Relaxed crystal structures

SrCm2O4 (Cmcm), relaxed in r2SCAN:
{"group": "Cmcm", "cell": {"a": 3.455, "b": 11.517, "c": 11.367}, "sites": [["Sr", "4c", 0, 0.3859, 0.25], ["Cm", "8f", 0, 0.1319, 0.0745], ["O", "4c", 0, 0.037, 0.25], ["O", "4b", 0, 0.5, 0], ["O", "8f", 0, 0.2341, 0.6117]]}

SrLu2BeO5 (I4/mcm), no spin, relaxed in r2SCAN:
{"group": "I4/mcm", "cell": {"a": 6.278, "c": 10.27}, "sites": [["Sr", "4a", 0, 0, 0.25], ["Lu", "8h", 0.1737, 0.6737, 0], ["Be", "4b", 0, 0.5, 0.25], ["O", "4c", 0, 0, 0], ["O", "16l", 0.1375, 0.6375, 0.6404]]}
